Relaxed crystal structures

Mo6ZnSi (Pm-3), relaxed in r2SCAN:
{"group": "Pm-3", "cell": {"a": 4.903}, "sites": [["Mo", "6f", 0.2514, 0, 0.5], ["Zn", "1a", 0, 0, 0], ["Si", "1b", 0.5, 0.5, 0.5]]}
